Relaxed surfaces of Ga38As33 (P31m)

Miller indices refer to the conventional cell with roughly a = 13.7 Å, c = 9.9 Å. A slab's termination, or an adsorbate's site, needn't be the most stable one. Unless it was free, the lattice is the bulk crystal's, which may come from another functional.

A (10-10) slab with CO added as an adsorbate (As33CGa38O), relaxed in RPBE with the first 48 atoms held:
73
Lattice="10.1612 0 0 0 14.1549 0 0 0 24.3819" pbc="T T F"
As 6.059 1.276 5.699
As 9.346 5.988 5.717
As 5.972 8.362 5.723
As 2.578 10.671 5.656
As 9.327 13.037 5.654
As 2.542 3.473 5.798
Ga 3.706 1.28 6.437
Ga 0.153 3.804 6.415
Ga 6.955 6.183 6.401
Ga 3.575 8.51 6.366
Ga 0.201 10.904 6.374
Ga 6.986 13.227 6.368
Ga 3.331 11.649 7.84
Ga 6.691 2.317 7.912
Ga 3.277 4.636 7.898
Ga 10.075 7.015 7.916
Ga 6.738 9.377 7.899
Ga 10.055 14.036 7.879
As 9.201 2.275 8.011
As 5.804 4.673 7.989
As 2.449 7.015 7.969
As 9.266 9.398 8.001
As 5.854 11.742 8.007
Ga 2.348 14.105 8.098
As 5.868 1.191 10.047
As 2.44 3.539 10.032
Ga 10.067 3.549 10.014
Ga 6.689 5.892 10.012
As 9.199 5.902 10.031
Ga 3.359 8.251 9.995
As 5.868 8.269 10.018
As 2.44 10.616 10.033
As 9.199 12.98 10.034
Ga 3.359 1.174 10.07
Ga 10.067 10.627 10.051
Ga 6.689 12.97 10.053
Ga 10.107 0.016 12.046
Ga 6.73 2.354 12.084
As 9.248 2.361 12.073
Ga 3.359 4.689 12.1
As 5.868 4.7 12.073
Ga 2.386 7.077 12.076
Ga 10.09 7.077 12.076
As 9.199 9.435 12.08
Ga 6.689 9.457 12.081
Ga 3.277 11.8 12.083
As 5.8 11.799 12.082
As 2.464 0.012 12.152
As 9.17 12.896 14.032
As 5.835 1.151 14.143
As 9.169 5.885 14.122
As 5.84 8.247 14.149
As 2.493 10.557 14.134
As 2.42 3.48 14.161
Ga 10.045 3.541 14.167
Ga 6.646 5.863 14.208
Ga 3.294 8.121 14.197
Ga 10.11 10.513 14.214
Ga 6.639 12.912 14.179
Ga 3.317 1.131 14.253
Ga 9.754 0.458 15.64
Ga 6.83 2.747 15.747
Ga 0.175 7.368 15.732
Ga 7.022 9.71 15.738
Ga 3.73 12.064 15.689
C 2.647 13.881 15.669
Ga 3.486 5.043 15.765
O 1.523 13.916 16.221
As 5.87 4.893 16.435
As 9.392 9.559 16.437
As 6.057 11.91 16.437
As 9.231 2.639 16.46
As 2.535 7.202 16.478

A (10-10) slab with CO added as an adsorbate (As33CGa38O), relaxed in RPBE with the first 48 atoms held:
73
Lattice="10.1612 0 0 0 14.1549 0 0 0 24.3819" pbc="T T F"
As 6.059 1.276 5.699
As 9.346 5.988 5.717
As 5.972 8.362 5.723
As 2.578 10.671 5.656
As 9.327 13.037 5.654
As 2.542 3.473 5.798
Ga 3.706 1.28 6.437
Ga 0.153 3.804 6.415
Ga 6.955 6.183 6.401
Ga 3.575 8.51 6.366
Ga 0.201 10.904 6.374
Ga 6.986 13.227 6.368
Ga 3.331 11.649 7.84
Ga 6.691 2.317 7.912
Ga 3.277 4.636 7.898
Ga 10.075 7.015 7.916
Ga 6.738 9.377 7.899
Ga 10.055 14.036 7.879
As 9.201 2.275 8.011
As 5.804 4.673 7.989
As 2.449 7.015 7.969
As 9.266 9.398 8.001
As 5.854 11.742 8.007
Ga 2.348 14.105 8.098
As 5.868 1.191 10.047
As 2.44 3.539 10.032
Ga 10.067 3.549 10.014
Ga 6.689 5.892 10.012
As 9.199 5.902 10.031
Ga 3.359 8.251 9.995
As 5.868 8.269 10.018
As 2.44 10.616 10.033
As 9.199 12.98 10.034
Ga 3.359 1.174 10.07
Ga 10.067 10.627 10.051
Ga 6.689 12.97 10.053
Ga 10.107 0.016 12.046
Ga 6.73 2.354 12.084
As 9.248 2.361 12.073
Ga 3.359 4.689 12.1
As 5.868 4.7 12.073
Ga 2.386 7.077 12.076
Ga 10.09 7.077 12.076
As 9.199 9.435 12.08
Ga 6.689 9.457 12.081
Ga 3.277 11.8 12.083
As 5.8 11.799 12.082
As 2.464 0.012 12.152
As 9.19 5.835 14.111
Ga 6.732 12.904 14.064
As 9.248 12.916 14.056
As 5.904 1.171 14.162
As 2.439 3.387 14.182
Ga 10.044 3.443 14.209
Ga 6.661 5.889 14.195
Ga 3.273 8.238 14.185
As 5.838 8.286 14.156
Ga 10.128 10.524 14.202
As 2.507 10.685 14.222
Ga 3.389 1.024 14.262
Ga 3.544 12.723 15.457
Ga 3.463 5.041 15.715
Ga 0.172 7.346 15.703
Ga 7.107 9.709 15.727
Ga 6.838 2.838 15.771
Ga 8.827 0.215 15.975
As 5.991 11.926 16.266
As 5.835 4.957 16.42
As 2.531 7.204 16.426
As 9.446 9.551 16.446
As 9.209 2.557 16.46
C 7.558 13.234 17.304
O 7.621 13.202 18.487

A (10-10) slab with H2O added as an adsorbate (As33Ga38H2O), relaxed in RPBE with the first 48 atoms held:
74
Lattice="10.1612 0 0 0 14.1549 0 0 0 24.3819" pbc="T T F"
As 6.059 1.276 5.699
As 9.346 5.988 5.717
As 5.972 8.362 5.723
As 2.578 10.671 5.656
As 9.327 13.037 5.654
As 2.542 3.473 5.798
Ga 3.706 1.28 6.437
Ga 0.153 3.804 6.415
Ga 6.955 6.183 6.401
Ga 3.575 8.51 6.366
Ga 0.201 10.904 6.374
Ga 6.986 13.227 6.368
Ga 3.331 11.649 7.84
Ga 6.691 2.317 7.912
Ga 3.277 4.636 7.898
Ga 10.075 7.015 7.916
Ga 6.738 9.377 7.899
Ga 10.055 14.036 7.879
As 9.201 2.275 8.011
As 5.804 4.673 7.989
As 2.449 7.015 7.969
As 9.266 9.398 8.001
As 5.854 11.742 8.007
Ga 2.348 14.105 8.098
As 5.868 1.191 10.047
As 2.44 3.539 10.032
Ga 10.067 3.549 10.014
Ga 6.689 5.892 10.012
As 9.199 5.902 10.031
Ga 3.359 8.251 9.995
As 5.868 8.269 10.018
As 2.44 10.616 10.033
As 9.199 12.98 10.034
Ga 3.359 1.174 10.07
Ga 10.067 10.627 10.051
Ga 6.689 12.97 10.053
Ga 10.107 0.016 12.046
Ga 6.73 2.354 12.084
As 9.248 2.361 12.073
Ga 3.359 4.689 12.1
As 5.868 4.7 12.073
Ga 2.386 7.077 12.076
Ga 10.09 7.077 12.076
As 9.199 9.435 12.08
Ga 6.689 9.457 12.081
Ga 3.277 11.8 12.083
As 5.8 11.799 12.082
As 2.464 0.012 12.152
As 9.206 12.879 13.997
As 5.862 1.161 14.128
As 9.184 5.859 14.125
As 5.824 8.255 14.138
As 2.452 3.349 14.186
Ga 10.069 3.484 14.19
Ga 6.654 5.87 14.2
Ga 3.269 8.225 14.179
Ga 10.127 10.502 14.198
As 2.49 10.669 14.214
Ga 6.666 12.917 14.154
Ga 3.344 0.922 14.333
Ga 3.614 12.606 15.464
Ga 6.815 2.77 15.742
Ga 3.459 5.014 15.722
Ga 0.166 7.366 15.734
Ga 6.955 9.759 15.72
Ga 9.283 0.295 15.817
As 5.848 4.91 16.422
As 2.536 7.197 16.433
As 9.34 9.572 16.415
As 5.929 11.951 16.358
As 9.214 2.591 16.469
H 9.275 12.286 17.431
H 7.857 12.905 17.409
O 8.822 13.153 17.534

A (10-10) slab with H2O added as an adsorbate (As33Ga38H2O), relaxed in RPBE with the first 47 atoms held:
74
Lattice="10.1612 0 0 0 14.1549 0 0 0 24.3819" pbc="T T F"
As 9.195 2.638 5.418
As 9.357 9.557 5.44
As 5.832 4.916 5.453
As 2.526 7.186 5.464
As 5.993 11.999 5.482
Ga 6.968 9.782 6.138
Ga 6.778 2.781 6.151
Ga 3.447 5.007 6.167
Ga 0.152 7.364 6.153
Ga 9.285 0.489 6.349
Ga 3.691 12.532 6.41
Ga 3.324 0.855 7.505
As 2.472 3.32 7.699
Ga 10.105 3.522 7.73
Ga 6.642 5.87 7.679
Ga 3.29 8.219 7.699
As 5.839 8.265 7.73
Ga 10.149 10.451 7.655
As 2.503 10.657 7.675
Ga 6.647 12.92 7.716
As 5.849 1.163 7.763
As 9.172 5.861 7.761
As 9.186 12.841 7.89
As 2.464 0.012 9.73
Ga 10.107 0.016 9.836
Ga 6.73 2.354 9.798
As 9.248 2.361 9.809
Ga 3.359 4.689 9.782
As 5.868 4.7 9.809
Ga 2.386 7.077 9.806
Ga 10.09 7.077 9.806
As 9.199 9.435 9.802
Ga 6.689 9.457 9.801
Ga 3.277 11.8 9.799
As 5.8 11.799 9.8
Ga 3.359 1.174 11.812
As 5.868 1.191 11.835
As 2.44 3.539 11.85
As 2.44 10.616 11.849
Ga 10.067 10.627 11.831
Ga 6.689 12.97 11.829
As 9.199 12.98 11.848
Ga 10.067 3.549 11.868
Ga 6.689 5.892 11.87
As 9.199 5.902 11.851
Ga 3.359 8.251 11.887
As 5.868 8.269 11.864
Ga 2.343 14.086 13.783
As 9.215 2.265 13.875
As 5.808 4.667 13.891
As 2.462 7.02 13.923
Ga 10.08 7.032 13.942
As 9.28 9.408 13.861
As 5.842 11.741 13.878
Ga 6.703 2.31 13.969
Ga 3.277 4.636 13.984
Ga 6.76 9.386 13.959
Ga 10.046 13.999 14.028
Ga 3.311 11.627 14.075
Ga 3.714 1.267 15.428
Ga 0.178 3.788 15.469
Ga 6.955 6.178 15.469
Ga 3.571 8.519 15.545
Ga 6.989 13.219 15.516
Ga 0.106 10.757 15.708
As 2.561 3.466 16.088
As 9.347 5.982 16.138
As 5.991 8.359 16.139
As 6.063 1.273 16.178
As 9.319 13.011 16.244
As 2.564 10.656 16.258
H 9.644 8.529 17.256
H 8.429 9.474 17.337
O 9.408 9.474 17.39
